Relaxed crystal structures

NaSrP (P63/mmc), relaxed in r2SCAN+rVV10:
{"group": "P6_3/mmc", "cell": {"a": 4.724, "c": 7.71}, "sites": [["Sr", "2a", 0, 0, 0], ["Na", "2d", "1/3", "2/3", 0.75], ["P", "2c", "1/3", "2/3", 0.25]]}

LiSrN (P-6m2), relaxed in r2SCAN+rVV10:
{"group": "P-6m2", "cell": {"a": 3.628, "c": 3.743}, "sites": [["Sr", "1a", 0, 0, 0], ["Li", "1f", "2/3", "1/3", 0.5], ["N", "1d", "1/3", "2/3", 0.5]]}

Li2Sr2SbP (P-6m2), relaxed in r2SCAN+rVV10:
{"group": "P-6m2", "cell": {"a": 4.575, "c": 8.238}, "sites": [["Sr", "2g", 0, 0, 0.2372], ["P", "1c", "1/3", "2/3", 0], ["Li", "1e", "2/3", "1/3", 0], ["Li", "1d", "1/3", "2/3", 0.5], ["Sb", "1f", "2/3", "1/3", 0.5]]}

K4Sr2Sb2O (I4/mmm), relaxed in r2SCAN+rVV10:
{"group": "I4/mmm", "cell": {"a": 5.27, "c": 19.372}, "sites": [["O", "2a", 0, 0, 0], ["Sr", "4c", 0, 0.5, 0], ["K", "4e", 0, 0, 0.1306], ["K", "4d", 0, 0.5, 0.25], ["Sb", "4e", 0, 0, 0.3753]]}

K4Sr2As2O (I4/mmm), relaxed in r2SCAN+rVV10:
{"group": "I4/mmm", "cell": {"a": 5.121, "c": 18.269}, "sites": [["O", "2a", 0, 0, 0], ["Sr", "4c", 0, 0.5, 0], ["K", "4e", 0, 0, 0.1363], ["K", "4d", 0, 0.5, 0.25], ["As", "4e", 0, 0, 0.3745]]}

Rb4Sr2Sb2O (I4/mmm), relaxed in r2SCAN+rVV10:
{"group": "I4/mmm", "cell": {"a": 5.362, "c": 20.06}, "sites": [["O", "2a", 0, 0, 0], ["Sr", "4c", 0, 0.5, 0], ["Rb", "4e", 0, 0, 0.1306], ["Rb", "4d", 0, 0.5, 0.25], ["Sb", "4e", 0, 0, 0.3803]]}

Rb4Sr2Sb2O (I4/mmm), relaxed in PBEsol:
{"group": "I4/mmm", "cell": {"a": 5.336, "c": 20.105}, "sites": [["O", "2a", 0, 0, 0], ["Sr", "4c", 0, 0.5, 0], ["Rb", "4e", 0, 0, 0.129], ["Rb", "4d", 0, 0.5, 0.25], ["Sb", "4e", 0, 0, 0.3811]]}

NaSrP (P4/nmm), relaxed in r2SCAN+rVV10:
{"group": "P4/nmm", "origin": 2, "cell": {"a": 4.437, "c": 7.712}, "sites": [["Na", "2a", 0.75, 0.25, 0], ["Sr", "2c", 0.25, 0.25, 0.6516], ["P", "2c", 0.25, 0.25, 0.2529]]}

KSrAs (P4/nmm), relaxed in r2SCAN+rVV10:
{"group": "P4/nmm", "origin": 2, "cell": {"a": 4.644, "c": 8.724}, "sites": [["K", "2a", 0.75, 0.25, 0], ["Sr", "2c", 0.25, 0.25, 0.6318], ["As", "2c", 0.25, 0.25, 0.2765]]}
